Relaxed point defects in LiNbSSe (Pnma)

Each is one defect in a periodic cell, named by the atoms that it adds and removes. Nearby atoms may have rearranged, and its site needn't be the most stable one. Unless it was free, the lattice is the bulk crystal's, which may come from another functional.

One Nb vacancy (Li24Nb23S24Se24, charge +1), loosely relaxed in r2SCAN+rVV10:
95
Lattice="0 0 11.8892 0 -10.3004 5.9446 13.1293 0 0" pbc="T T T"
Li 0.078 -0.884 1.426
Nb 3.285 -0.967 1.483
Nb 9.833 -0.865 1.495
Li 6.652 -0.905 1.693
S 8.311 -2.599 2.485
Se 11.549 -2.591 2.452
S 4.844 -4.341 3.412
S 4.889 -0.976 3.388
Se 1.562 -4.318 3.455
Se 1.665 -0.847 3.49
Li 6.521 -2.564 4.239
Li 6.538 -6.019 4.282
Nb 3.305 -2.63 4.364
Nb 3.29 -6 4.451
Nb 9.859 -6.014 4.458
Nb 9.863 -2.573 4.453
Li 13.014 -6.006 4.635
Li 13.073 -2.506 4.55
Se 8.14 -7.726 5.444
Se 8.144 -4.287 5.423
Se 8.141 -0.853 5.424
S 11.394 -7.728 5.479
S 11.4 -4.287 5.456
S 11.401 -0.857 5.462
S 1.729 -5.967 6.411
Se 4.993 -5.952 6.422
S 1.758 -2.525 6.393
Se 4.944 -2.514 6.427
S 1.776 -9.44 6.492
Se 4.964 -9.443 6.515
Li 0.045 -4.256 7.25
Li 0.056 -0.799 7.277
Li 0.082 -7.702 7.37
Nb 9.834 -7.731 7.442
Nb 3.29 -7.621 7.432
Nb 3.267 -4.254 7.412
Nb 9.839 -4.282 7.421
Nb 9.835 -0.854 7.426
Nb 3.247 -0.802 7.519
Li 6.647 -7.684 7.645
Li 6.661 -4.26 7.568
Li 6.625 -0.762 7.565
S 8.293 -9.446 8.45
Se 11.554 -9.447 8.41
S 8.309 -5.995 8.428
Se 11.55 -6.003 8.394
S 8.298 -2.566 8.431
Se 11.552 -2.569 8.402
S 4.879 -7.62 9.34
Se 1.672 -7.74 9.433
Se 1.569 -4.263 9.41
S 4.838 -4.242 9.368
S 4.827 -0.85 9.437
Se 1.561 -0.85 9.493
Li 6.303 -9.449 10.237
Li 6.516 -6.031 10.184
Li 6.538 -2.568 10.226
Nb 3.305 -5.956 10.322
Nb 9.861 -9.449 10.403
Nb 9.863 -6.023 10.396
Nb 3.289 -2.573 10.408
Nb 9.859 -2.581 10.402
Li 13.075 -6.085 10.492
Li 0.021 -9.448 10.559
Li 13.014 -2.577 10.575
Se 8.142 -7.741 11.369
S 11.401 -7.739 11.406
Se 8.145 -4.308 11.366
S 11.398 -4.306 11.399
Se 8.139 -0.868 11.386
S 11.394 -0.866 11.425
S 1.749 -6.059 12.335
Se 4.911 -9.445 12.414
Se 4.952 -6.067 12.373
S 1.719 -2.615 12.359
Se 5 -2.629 12.369
S 1.699 -9.442 12.461
Li 0.056 -7.791 13.221
Li 0.038 -4.332 13.191
Nb 9.835 -7.74 13.372
Nb 3.267 -4.326 13.351
Nb 9.839 -4.313 13.365
Nb 3.241 -7.769 13.459
Li 6.626 -7.825 13.504
Li 6.663 -4.335 13.51
Se 11.551 -6.027 14.347
S 8.302 -9.448 14.396
Se 11.541 -9.448 14.372
S 8.298 -6.026 14.377
Se 1.56 -7.725 15.431
S 4.829 -7.725 15.373
Li 6.516 -9.443 16.213
Nb 3.293 -9.437 16.388
Nb 9.855 -9.448 16.367
Li 13.029 -9.443 16.565

One Nb vacancy (Li24Nb23S24Se24, charge -5), loosely relaxed in r2SCAN+rVV10:
95
Lattice="0 0 11.8892 0 -10.3004 5.9446 13.1293 0 0" pbc="T T T"
Li 0.203 -0.903 1.449
Nb 3.283 -0.905 1.455
Nb 9.828 -0.865 1.494
Li 6.522 -0.908 1.713
Se 11.547 -2.588 2.448
S 8.298 -2.59 2.491
S 4.852 -4.325 3.43
S 4.869 -0.92 3.426
Se 1.553 -4.314 3.467
Se 1.626 -0.836 3.492
Li 6.385 -2.548 4.229
Li 6.444 -6.019 4.28
Nb 3.301 -2.626 4.433
Nb 3.29 -6.004 4.459
Nb 9.861 -6.011 4.459
Nb 9.864 -2.572 4.451
Li 0.059 -2.492 4.52
Li 13.103 -6.009 4.632
Se 8.139 -7.727 5.434
Se 8.142 -4.285 5.42
Se 8.142 -0.855 5.422
S 11.399 -7.726 5.478
S 11.401 -4.288 5.463
S 11.404 -0.856 5.464
S 1.714 -5.986 6.418
Se 5.014 -5.976 6.434
S 1.737 -2.556 6.405
Se 4.983 -2.544 6.449
S 1.747 -9.442 6.457
Se 4.992 -9.441 6.479
Li 0.138 -4.264 7.252
Li 0.181 -0.777 7.265
Li 0.205 -7.692 7.401
Nb 3.285 -7.681 7.401
Nb 9.83 -7.731 7.437
Nb 3.273 -4.273 7.415
Nb 9.831 -4.289 7.428
Nb 9.831 -0.857 7.426
Nb 3.257 -0.86 7.483
Li 6.567 -4.262 7.575
Li 6.512 -0.74 7.567
Li 6.53 -7.682 7.658
S 8.289 -9.448 8.447
Se 11.552 -9.447 8.407
S 8.3 -6.003 8.436
Se 11.546 -6.005 8.395
S 8.291 -2.569 8.436
Se 11.552 -2.57 8.397
Se 1.645 -7.767 9.444
S 4.875 -7.668 9.369
Se 1.561 -4.277 9.412
S 4.849 -4.26 9.379
S 4.847 -0.854 9.418
Se 1.546 -0.856 9.47
Li 6.18 -9.447 10.242
Li 6.388 -6.038 10.177
Li 6.443 -2.569 10.227
Nb 9.864 -9.445 10.402
Nb 3.302 -5.97 10.389
Nb 9.864 -6.02 10.4
Nb 3.29 -2.571 10.402
Nb 9.861 -2.579 10.402
Li 0.069 -6.099 10.462
Li 0.157 -9.44 10.56
Li 13.102 -2.583 10.579
Se 8.141 -7.738 11.368
S 11.406 -7.734 11.41
Se 8.142 -4.305 11.364
S 11.404 -4.302 11.408
Se 8.139 -0.864 11.382
S 11.398 -0.863 11.424
S 1.711 -9.445 12.408
Se 4.951 -9.443 12.389
S 1.735 -6.023 12.353
Se 4.985 -6.035 12.396
S 1.715 -2.603 12.357
Se 5.011 -2.609 12.378
Li 0.186 -7.811 13.218
Li 0.137 -4.33 13.188
Nb 3.259 -7.718 13.415
Nb 9.83 -7.734 13.372
Nb 3.271 -4.311 13.363
Nb 9.829 -4.3 13.371
Li 6.506 -7.845 13.513
Li 6.572 -4.325 13.518
Se 11.552 -6.02 14.341
S 8.299 -9.446 14.393
Se 11.544 -9.445 14.359
S 8.291 -6.022 14.381
Se 1.554 -7.729 15.413
S 4.838 -7.726 15.361
Li 6.421 -9.442 16.205
Nb 3.292 -9.446 16.371
Nb 9.86 -9.445 16.355
Li 13.123 -9.441 16.563

One Nb vacancy (Li24Nb23S24Se24, charge -2, atomic moments summing to 0.8 μB), loosely relaxed in r2SCAN+rVV10:
95
Lattice="0 0 11.8892 0 -10.3004 5.9446 13.1293 0 0" pbc="T T T"
Li 0.143 -0.895 1.447
Nb 3.287 -0.94 1.471
Nb 9.833 -0.861 1.492
Li 6.603 -0.907 1.698
S 8.306 -2.593 2.488
Se 11.547 -2.587 2.45
S 4.845 -4.337 3.422
S 4.881 -0.954 3.404
Se 1.564 -4.314 3.463
Se 1.664 -0.831 3.494
Li 6.465 -2.563 4.241
Li 6.495 -6.017 4.281
Nb 3.307 -2.62 4.409
Nb 3.29 -6.01 4.454
Nb 9.861 -6.014 4.457
Nb 9.864 -2.574 4.457
Li 0.006 -2.49 4.532
Li 13.056 -6.004 4.628
Se 8.139 -7.727 5.439
Se 8.143 -4.288 5.42
Se 8.143 -0.852 5.422
S 11.398 -7.727 5.48
S 11.401 -4.289 5.461
S 11.404 -0.857 5.463
S 1.725 -5.978 6.411
Se 4.998 -5.97 6.427
S 1.739 -2.548 6.401
Se 4.975 -2.538 6.444
S 1.756 -9.445 6.475
Se 4.982 -9.444 6.501
Li 0.086 -4.259 7.249
Li 0.113 -0.788 7.278
Li 0.133 -7.689 7.378
Nb 3.283 -7.657 7.42
Nb 9.831 -7.73 7.436
Nb 3.27 -4.264 7.414
Nb 9.833 -4.284 7.424
Nb 9.832 -0.858 7.425
Nb 3.252 -0.837 7.489
Li 6.6 -7.681 7.642
Li 6.618 -4.264 7.57
Li 6.573 -0.753 7.569
S 8.295 -9.446 8.448
Se 11.554 -9.445 8.407
S 8.303 -5.998 8.432
Se 11.543 -6 8.391
S 8.292 -2.568 8.435
Se 11.551 -2.568 8.399
S 4.878 -7.627 9.348
Se 1.634 -7.728 9.424
Se 1.565 -4.269 9.409
S 4.843 -4.253 9.372
S 4.832 -0.856 9.426
Se 1.561 -0.856 9.478
Li 6.166 -9.44 10.245
Li 6.466 -6.027 10.186
Li 6.495 -2.568 10.227
Nb 9.863 -9.448 10.402
Nb 3.302 -5.965 10.354
Nb 9.863 -6.02 10.399
Nb 3.291 -2.577 10.405
Nb 9.86 -2.579 10.403
Li 13.122 -6.084 10.476
Li 0.108 -9.436 10.557
Li 13.056 -2.576 10.576
Se 8.143 -7.743 11.366
S 11.404 -7.736 11.406
Se 8.144 -4.307 11.365
S 11.402 -4.305 11.402
Se 8.139 -0.864 11.382
S 11.398 -0.864 11.422
S 1.739 -6.043 12.344
S 1.707 -9.441 12.437
Se 4.936 -9.444 12.415
Se 4.969 -6.055 12.383
S 1.716 -2.614 12.358
Se 5.008 -2.625 12.373
Li 0.112 -7.802 13.224
Li 0.084 -4.332 13.192
Nb 3.25 -7.749 13.443
Nb 9.832 -7.735 13.369
Nb 3.27 -4.321 13.356
Nb 9.836 -4.306 13.368
Li 6.575 -7.837 13.511
Li 6.621 -4.334 13.514
Se 11.552 -6.024 14.343
S 8.302 -9.446 14.394
Se 11.541 -9.446 14.364
S 8.294 -6.023 14.377
Se 1.553 -7.733 15.427
S 4.838 -7.732 15.372
Li 6.471 -9.446 16.214
Nb 3.294 -9.44 16.382
Nb 9.86 -9.446 16.359
Li 13.072 -9.447 16.565

One Se vacancy (Li24Nb24S24Se23, charge -2), relaxed in r2SCAN+rVV10:
95
Lattice="0 0 11.8892 0 -10.3004 5.9446 13.1293 0 0" pbc="T T T"
Li 0.107 -0.847 1.316
Nb 3.279 -0.826 1.345
Nb 9.83 -0.862 1.474
Li 6.593 -0.824 1.596
S 8.285 -2.573 2.488
Se 11.55 -2.577 2.453
S 4.844 -0.815 3.353
Se 1.609 -4.288 3.484
S 4.851 -4.299 3.452
Se 1.59 -0.848 3.45
Li 6.465 -6.01 4.301
Li 6.452 -2.549 4.265
Nb 3.319 -2.555 4.431
Nb 3.302 -6.018 4.501
Nb 9.853 -6.014 4.459
Nb 9.856 -2.58 4.454
Li 13.092 -6.006 4.606
Li 13.103 -2.562 4.599
Se 8.127 -7.744 5.44
Se 8.138 -4.296 5.426
Se 8.138 -0.862 5.427
S 11.396 -7.726 5.467
S 11.397 -4.293 5.462
S 11.392 -0.86 5.467
S 1.706 -9.42 6.447
S 1.707 -5.98 6.422
S 1.757 -2.559 6.409
Se 5.012 -2.573 6.446
Se 5.01 -6.068 6.465
Li 0.09 -7.721 7.27
Li 0.106 -4.277 7.265
Li 0.11 -0.855 7.274
Nb 3.213 -7.701 7.406
Nb 9.83 -7.727 7.431
Nb 3.283 -4.294 7.415
Nb 9.83 -4.303 7.429
Nb 9.828 -0.861 7.432
Nb 3.301 -0.857 7.451
Li 6.552 -7.777 7.55
Li 6.6 -4.32 7.571
Li 6.608 -0.86 7.614
S 8.277 -9.444 8.421
Se 11.545 -9.446 8.402
S 8.29 -6.017 8.437
Se 11.556 -6.01 8.4
S 8.295 -2.584 8.436
Se 11.55 -2.578 8.398
S 4.839 -7.739 9.327
Se 1.558 -7.711 9.441
Se 1.587 -4.294 9.426
S 4.843 -4.301 9.385
S 4.877 -0.86 9.447
Se 1.584 -0.849 9.439
Li 6.465 -9.439 10.227
Li 6.456 -6.034 10.22
Li 6.484 -2.608 10.219
Nb 3.302 -9.418 10.363
Nb 9.852 -9.445 10.399
Nb 3.304 -6.015 10.398
Nb 9.862 -6.014 10.396
Nb 3.304 -2.577 10.404
Nb 9.858 -2.577 10.404
Li 13.1 -9.45 10.56
Li 13.095 -6.009 10.571
Li 13.081 -2.584 10.558
Se 8.139 -7.728 11.373
S 11.396 -7.732 11.416
Se 8.145 -4.303 11.368
S 11.401 -4.296 11.413
Se 8.125 -0.858 11.375
S 11.402 -0.867 11.41
S 1.765 -9.441 12.368
Se 5 -9.442 12.389
S 1.757 -6.01 12.383
Se 5.01 -6.017 12.405
S 1.731 -2.572 12.368
Se 5.037 -2.529 12.365
Li 0.122 -7.731 13.241
Li 0.106 -4.288 13.224
Nb 3.295 -7.736 13.402
Nb 9.826 -7.733 13.377
Nb 3.303 -4.273 13.361
Nb 9.828 -4.294 13.374
Li 6.607 -4.278 13.519
Li 6.592 -7.743 13.574
Se 11.55 -9.446 14.349
Se 11.545 -6.012 14.346
S 8.287 -9.45 14.393
S 8.29 -6.014 14.384
Se 1.594 -7.75 15.408
S 4.85 -7.782 15.419
Li 6.457 -9.464 16.268
Nb 9.86 -9.454 16.355
Nb 3.312 -9.528 16.476
Li 13.096 -9.444 16.53

One Se vacancy (Li24Nb24S24Se23, charge -4), loosely relaxed in r2SCAN+rVV10:
95
Lattice="0 0 11.8892 0 -10.3004 5.9446 13.1293 0 0" pbc="T T T"
Li 0.118 -0.845 1.31
Nb 9.831 -0.854 1.466
Nb 3.262 -0.848 1.501
Li 6.56 -0.799 1.63
S 8.278 -2.562 2.487
Se 11.563 -2.57 2.452
S 4.877 -0.838 3.409
Se 1.609 -4.309 3.483
S 4.84 -4.315 3.456
Se 1.552 -0.877 3.487
Li 6.478 -6.001 4.279
Li 6.454 -2.563 4.278
Nb 9.856 -6.004 4.448
Nb 3.317 -2.558 4.448
Nb 9.858 -2.579 4.445
Nb 3.299 -6.083 4.493
Li 13.083 -6.001 4.617
Li 13.094 -2.594 4.611
Se 8.116 -7.737 5.427
Se 8.134 -4.293 5.431
Se 8.135 -0.863 5.429
S 11.402 -7.721 5.466
S 11.402 -4.291 5.475
S 11.399 -0.864 5.471
S 1.745 -9.458 6.414
S 1.712 -6.029 6.428
S 1.755 -2.586 6.418
Se 5.042 -6.081 6.457
Se 5.011 -2.579 6.459
Li 0.113 -7.755 7.249
Li 0.118 -4.3 7.281
Li 0.118 -0.86 7.279
Nb 3.278 -7.761 7.391
Nb 9.831 -7.729 7.428
Nb 3.294 -4.325 7.405
Nb 9.826 -4.317 7.443
Nb 9.83 -0.838 7.433
Nb 3.287 -0.865 7.463
Li 6.575 -7.783 7.555
Li 6.599 -4.323 7.586
Li 6.598 -0.838 7.626
S 8.268 -9.447 8.433
Se 11.552 -9.442 8.406
S 8.278 -6.023 8.434
Se 11.569 -6.016 8.395
S 8.287 -2.571 8.438
Se 11.55 -2.575 8.4
S 4.874 -7.762 9.329
Se 1.56 -7.728 9.407
Se 1.609 -4.289 9.432
S 4.84 -4.286 9.396
Se 1.554 -0.862 9.433
S 4.868 -0.817 9.438
Li 6.48 -9.444 10.249
Li 6.456 -6.029 10.214
Li 6.47 -2.581 10.23
Nb 3.3 -9.444 10.33
Nb 9.855 -9.449 10.411
Nb 3.316 -6.042 10.381
Nb 9.856 -6.003 10.378
Nb 9.854 -2.563 10.41
Nb 3.31 -2.52 10.434
Li 13.099 -6.003 10.549
Li 13.09 -9.447 10.565
Li 13.088 -2.588 10.558
Se 8.137 -7.721 11.374
S 11.4 -7.719 11.41
Se 8.135 -4.292 11.377
S 11.4 -4.288 11.416
S 11.416 -0.866 11.411
Se 8.106 -0.846 11.378
S 1.755 -9.454 12.353
Se 4.989 -9.446 12.381
S 1.756 -6.009 12.36
Se 5.009 -6.011 12.397
S 1.718 -2.571 12.363
Se 5.032 -2.507 12.404
Li 0.116 -7.733 13.2
Li 0.118 -4.278 13.218
Nb 3.294 -4.262 13.347
Nb 3.29 -7.724 13.396
Nb 9.833 -7.741 13.385
Nb 9.829 -4.287 13.389
Li 6.595 -4.266 13.527
Li 6.602 -7.744 13.557
Se 11.555 -6.008 14.34
S 8.276 -9.442 14.402
Se 11.568 -9.442 14.354
S 8.287 -6.014 14.382
S 4.88 -7.751 15.368
Se 1.541 -7.731 15.356
Nb 3.281 -9.405 16.346
Li 6.396 -9.418 16.29
Nb 9.86 -9.457 16.358
Li 13.098 -9.45 16.528

One S vacancy (Li24Nb24S23Se24, charge -2), loosely relaxed in r2SCAN+rVV10:
95
Lattice="0 0 11.8892 0 -10.3004 5.9446 13.1293 0 0" pbc="T T T"
Li 0.101 -0.881 1.278
Nb 3.273 -0.851 1.35
Nb 9.838 -0.858 1.481
Li 6.598 -0.831 1.63
S 8.295 -2.574 2.491
Se 11.556 -2.579 2.451
Se 1.581 -0.827 3.392
S 4.832 -0.845 3.409
Se 1.579 -4.303 3.495
S 4.814 -4.29 3.456
Li 6.454 -6.012 4.297
Li 6.447 -2.555 4.283
Nb 3.285 -2.553 4.439
Nb 3.3 -6.026 4.508
Nb 9.868 -6.01 4.46
Nb 9.866 -2.576 4.451
Li 13.091 -6.003 4.621
Li 13.108 -2.552 4.587
Se 8.15 -7.725 5.429
Se 8.145 -4.287 5.425
Se 8.147 -0.856 5.425
S 11.416 -7.732 5.474
S 11.406 -4.29 5.464
S 11.404 -0.859 5.462
S 1.727 -6.031 6.44
S 1.719 -2.568 6.411
Se 4.991 -9.409 6.483
Se 5.032 -5.972 6.466
Se 4.974 -2.549 6.452
Li 0.153 -7.73 7.246
Li 0.115 -4.303 7.255
Li 0.105 -0.86 7.284
Nb 3.33 -7.672 7.448
Nb 9.839 -7.725 7.431
Nb 3.273 -4.285 7.424
Nb 9.837 -4.298 7.429
Nb 9.836 -0.863 7.43
Nb 3.247 -0.855 7.454
Li 6.614 -7.721 7.595
Li 6.614 -4.278 7.595
Li 6.606 -0.847 7.595
S 8.302 -9.44 8.439
Se 11.572 -9.441 8.382
S 8.299 -6.006 8.441
Se 11.562 -6.012 8.396
S 8.296 -2.578 8.437
Se 11.553 -2.582 8.395
Se 1.57 -7.726 9.382
S 4.868 -7.702 9.414
Se 1.578 -4.298 9.429
S 4.84 -4.295 9.392
S 4.836 -0.846 9.406
Se 1.542 -0.874 9.488
Li 6.453 -9.44 10.245
Li 6.465 -2.58 10.236
Li 6.462 -6.001 10.252
Nb 3.296 -9.408 10.358
Nb 9.87 -9.441 10.397
Nb 3.296 -6.013 10.406
Nb 9.868 -6.013 10.396
Nb 3.297 -2.584 10.409
Nb 9.866 -2.581 10.4
Li 13.061 -2.615 10.547
Li 13.096 -9.44 10.552
Li 13.103 -6.031 10.555
Se 8.146 -7.727 11.374
S 11.407 -7.728 11.414
Se 8.145 -4.298 11.369
S 11.402 -4.299 11.41
Se 8.145 -0.864 11.37
S 11.411 -0.86 11.413
S 1.696 -2.561 12.337
S 1.726 -9.441 12.351
Se 4.959 -9.439 12.404
S 1.719 -6.019 12.375
Se 4.973 -6.017 12.428
Se 5.007 -2.583 12.409
Li 0.116 -7.733 13.248
Li 0.104 -4.286 13.206
Nb 3.253 -7.736 13.408
Nb 9.835 -7.73 13.374
Nb 3.254 -4.28 13.366
Nb 9.836 -4.293 13.37
Li 6.61 -4.298 13.54
Li 6.595 -7.739 13.555
Se 11.552 -9.445 14.342
Se 11.553 -6.012 14.346
S 8.296 -9.445 14.387
S 8.296 -6.01 14.386
S 4.825 -7.761 15.376
Se 1.573 -7.776 15.461
Li 6.446 -9.445 16.232
Nb 9.865 -9.447 16.352
Nb 3.273 -9.531 16.456
Li 13.045 -9.462 16.477

One S vacancy (Li24Nb24S23Se24, charge -3, atomic moments summing to 0.9 μB), loosely relaxed in r2SCAN+rVV10:
95
Lattice="0 0 11.8892 0 -10.3004 5.9446 13.1293 0 0" pbc="T T T"
Li 0.132 -0.859 1.302
Nb 3.28 -0.873 1.486
Nb 9.84 -0.851 1.473
Li 6.591 -0.832 1.631
S 8.292 -2.567 2.49
Se 11.561 -2.571 2.45
Se 1.555 -0.841 3.445
Se 1.581 -4.303 3.491
S 4.82 -4.298 3.452
S 4.854 -0.86 3.451
Li 6.461 -6.008 4.294
Li 6.458 -2.569 4.286
Nb 9.865 -2.576 4.448
Nb 3.291 -6.035 4.489
Nb 9.866 -6.009 4.467
Nb 3.289 -2.564 4.456
Li 13.077 -5.992 4.615
Li 13.1 -2.563 4.6
Se 8.144 -7.727 5.43
Se 8.143 -4.286 5.433
Se 8.151 -0.854 5.428
S 11.419 -7.73 5.472
S 11.406 -4.287 5.47
S 11.399 -0.857 5.466
S 1.711 -6.04 6.43
S 1.719 -2.575 6.42
Se 4.948 -9.442 6.459
Se 5.022 -5.999 6.465
Se 4.979 -2.569 6.46
Li 0.147 -7.737 7.243
Li 0.117 -4.31 7.269
Li 0.112 -0.855 7.288
Nb 3.287 -7.71 7.438
Nb 9.841 -7.728 7.433
Nb 3.266 -4.303 7.418
Nb 9.837 -4.316 7.443
Nb 9.835 -0.851 7.436
Nb 3.258 -0.868 7.455
Li 6.593 -7.752 7.579
Li 6.603 -4.296 7.603
Li 6.603 -0.846 7.598
S 8.293 -9.441 8.439
Se 11.578 -9.44 8.388
S 8.283 -6.02 8.435
Se 11.579 -6.018 8.392
S 8.298 -2.58 8.438
Se 11.557 -2.578 8.396
Se 1.549 -7.741 9.389
S 4.861 -7.719 9.396
Se 1.582 -4.285 9.436
S 4.825 -4.292 9.398
S 4.855 -0.856 9.394
Se 1.548 -0.845 9.474
Li 6.455 -6.006 10.231
Li 6.452 -2.583 10.235
Li 6.462 -9.44 10.25
Nb 3.291 -9.426 10.363
Nb 9.868 -9.434 10.392
Nb 3.287 -6.032 10.397
Nb 9.869 -6.006 10.375
Nb 9.871 -2.581 10.402
Nb 3.294 -2.54 10.422
Li 13.105 -6.02 10.548
Li 13.08 -9.442 10.577
Li 13.072 -2.596 10.556
Se 8.141 -7.72 11.369
S 11.407 -7.72 11.413
Se 8.146 -4.297 11.366
S 11.41 -4.295 11.411
Se 8.137 -0.866 11.367
S 11.428 -0.858 11.414
S 1.728 -9.445 12.357
Se 4.966 -9.445 12.398
S 1.719 -6.012 12.369
Se 4.979 -6.015 12.408
Se 5.02 -2.583 12.402
S 1.709 -2.548 12.364
Li 0.116 -7.727 13.236
Li 0.114 -4.276 13.214
Nb 3.26 -7.724 13.389
Nb 9.836 -7.736 13.378
Nb 3.265 -4.28 13.357
Nb 9.834 -4.285 13.369
Li 6.606 -7.743 13.54
Li 6.604 -4.29 13.537
Se 11.547 -6.006 14.345
S 8.289 -9.442 14.394
Se 11.558 -9.441 14.35
S 8.3 -6.007 14.385
S 4.85 -7.73 15.34
Se 1.554 -7.749 15.421
Li 6.441 -9.444 16.22
Nb 3.299 -9.447 16.347
Nb 9.866 -9.453 16.357
Li 13.078 -9.445 16.482

One interstitial Nb atom (Li24Nb25S24Se24, charge +1), loosely relaxed in r2SCAN+rVV10:
97
Lattice="0 0 11.8892 0 -10.3004 5.9446 13.1293 0 0" pbc="T T T"
Li 0.086 -0.864 1.314
Nb 3.224 -0.882 1.501
Nb 9.906 -0.887 1.465
Li 6.408 -1.285 1.893
S 8.34 -2.585 2.49
Se 11.582 -2.598 2.466
S 4.812 -4.278 3.445
Se 1.553 -4.287 3.482
Se 1.544 -0.862 3.5
S 4.781 -0.866 3.479
Li 6.42 -5.949 4.263
Nb 3.263 -6 4.448
Nb 9.917 -5.949 4.401
Li 6.471 -2.604 4.38
Nb 3.263 -2.579 4.468
Nb 9.895 -2.575 4.458
Li 13.086 -6.004 4.609
Li 13.083 -2.575 4.629
Se 8.226 -7.567 5.34
S 11.441 -7.71 5.441
Se 8.17 -4.278 5.413
Se 8.166 -0.863 5.43
S 11.436 -4.277 5.465
S 11.438 -0.879 5.48
S 1.719 -9.443 6.425
S 1.701 -5.995 6.414
Se 4.942 -5.984 6.439
S 1.71 -2.57 6.428
Se 4.898 -9.44 6.477
Se 4.965 -2.574 6.466
Nb 7.404 -9.441 6.585
Li 0.086 -7.723 7.259
Li 0.089 -4.291 7.255
Li 0.09 -0.854 7.271
Nb 3.222 -7.7 7.446
Nb 9.906 -7.699 7.414
Nb 3.238 -4.284 7.428
Nb 9.866 -4.295 7.417
Nb 3.249 -0.857 7.431
Nb 9.857 -0.866 7.424
Li 6.628 -4.276 7.566
Li 6.631 -0.88 7.559
Li 6.392 -7.304 7.832
Se 11.598 -9.444 8.398
S 8.334 -6.007 8.436
Se 11.584 -5.993 8.41
S 8.32 -2.599 8.41
Se 11.587 -2.58 8.369
S 8.439 -9.444 8.585
Se 1.545 -7.723 9.447
S 4.776 -7.716 9.425
Se 1.552 -4.296 9.427
S 4.811 -4.307 9.387
Se 1.556 -0.863 9.424
S 4.806 -0.872 9.392
Li 6.434 -9.443 10.23
Li 6.424 -2.639 10.206
Li 6.47 -5.986 10.323
Nb 9.913 -2.642 10.346
Nb 3.26 -9.443 10.417
Nb 3.261 -6.003 10.415
Nb 9.894 -6.013 10.403
Nb 3.265 -2.584 10.393
Nb 9.923 -9.447 10.467
Li 13.082 -9.444 10.577
Li 13.084 -6.013 10.575
Li 13.085 -2.582 10.553
Se 8.223 -1.023 11.286
Se 8.167 -7.729 11.376
S 11.435 -7.708 11.424
Se 8.17 -4.315 11.359
S 11.438 -4.311 11.406
S 11.441 -0.88 11.384
S 1.713 -9.442 12.378
Se 4.975 -9.442 12.409
S 1.711 -6.013 12.375
Se 4.966 -6.007 12.411
S 1.702 -2.588 12.359
Se 4.946 -2.597 12.384
Li 0.09 -7.733 13.213
Li 0.09 -4.293 13.202
Nb 3.25 -7.725 13.376
Nb 9.856 -7.724 13.371
Nb 3.24 -4.297 13.374
Nb 9.867 -4.298 13.358
Li 6.63 -7.706 13.505
Li 6.628 -4.312 13.512
Se 11.569 -9.444 14.329
Se 11.589 -6.011 14.313
S 8.314 -9.444 14.393
S 8.32 -5.993 14.356
S 4.806 -7.71 15.336
Se 1.555 -7.721 15.368
Li 6.313 -9.444 15.9
Nb 3.26 -9.44 16.332
Nb 9.911 -9.446 16.332
Li 13.081 -9.444 16.507

One interstitial Nb atom (Li24Nb25S24Se24, charge -1, atomic moments summing to 1.6 μB), loosely relaxed in r2SCAN+rVV10:
97
Lattice="0 0 11.8892 0 -10.3004 5.9446 13.1293 0 0" pbc="T T T"
Li 0.054 -0.858 1.314
Nb 3.218 -0.879 1.498
Nb 9.889 -0.91 1.499
Li 6.423 -1.268 1.869
S 8.329 -2.597 2.497
Se 11.613 -2.595 2.464
S 4.814 -4.279 3.442
Se 1.553 -4.288 3.483
Se 1.541 -0.862 3.501
S 4.786 -0.867 3.469
Li 6.44 -5.951 4.26
Nb 3.264 -6.002 4.447
Nb 9.936 -5.95 4.412
Li 6.5 -2.596 4.374
Nb 3.264 -2.577 4.468
Nb 9.907 -2.576 4.456
Li 13.064 -6.009 4.616
Li 13.068 -2.573 4.628
Se 8.158 -7.542 5.302
Se 8.18 -4.273 5.412
Se 8.178 -0.861 5.438
S 11.412 -7.716 5.456
S 11.454 -4.272 5.468
S 11.45 -0.874 5.485
S 1.709 -9.444 6.423
S 1.696 -5.995 6.41
Se 4.941 -5.984 6.44
S 1.709 -2.57 6.427
Se 4.918 -9.437 6.478
Se 4.969 -2.575 6.465
Nb 7.404 -9.436 6.572
Li 0.056 -7.725 7.261
Li 0.074 -4.296 7.259
Li 0.075 -0.851 7.269
Nb 3.215 -7.703 7.442
Nb 9.866 -7.705 7.433
Nb 3.236 -4.287 7.428
Nb 9.877 -4.294 7.416
Nb 3.249 -0.856 7.428
Nb 9.87 -0.87 7.432
Li 6.659 -4.276 7.564
Li 6.661 -0.883 7.566
Li 6.407 -7.318 7.812
Se 11.58 -9.441 8.403
S 8.319 -5.998 8.442
Se 11.6 -5.999 8.403
S 8.325 -2.6 8.415
Se 11.603 -2.585 8.373
S 8.411 -9.461 8.607
Se 1.543 -7.725 9.448
S 4.781 -7.716 9.417
Se 1.555 -4.294 9.429
S 4.811 -4.304 9.387
Se 1.55 -0.863 9.424
S 4.803 -0.867 9.39
Li 6.463 -9.442 10.199
Li 6.439 -2.629 10.207
Li 6.497 -5.988 10.315
Nb 9.925 -2.633 10.348
Nb 3.265 -9.444 10.413
Nb 3.262 -6.005 10.413
Nb 9.905 -6.023 10.404
Nb 3.266 -2.58 10.394
Nb 9.935 -9.439 10.471
Li 13.069 -9.444 10.574
Li 13.066 -6.012 10.566
Li 13.061 -2.576 10.561
Se 8.173 -1.04 11.273
Se 8.169 -7.729 11.382
S 11.455 -7.711 11.43
Se 8.181 -4.315 11.356
S 11.448 -4.314 11.403
S 11.415 -0.871 11.393
S 1.714 -9.443 12.375
Se 4.979 -9.442 12.407
S 1.709 -6.014 12.372
Se 4.969 -6.007 12.411
S 1.696 -2.588 12.356
Se 4.944 -2.596 12.387
Li 0.077 -7.734 13.214
Li 0.072 -4.295 13.204
Nb 3.249 -7.726 13.373
Nb 9.87 -7.727 13.371
Nb 3.237 -4.296 13.375
Nb 9.882 -4.296 13.363
Li 6.662 -7.703 13.513
Li 6.662 -4.315 13.508
Se 11.589 -9.444 14.342
Se 11.602 -6.011 14.319
S 8.306 -9.447 14.379
S 8.334 -5.99 14.358
S 4.805 -7.714 15.333
Se 1.548 -7.72 15.368
Li 6.337 -9.445 15.917
Nb 3.253 -9.439 16.331
Nb 9.867 -9.441 16.323
Li 13.04 -9.442 16.515
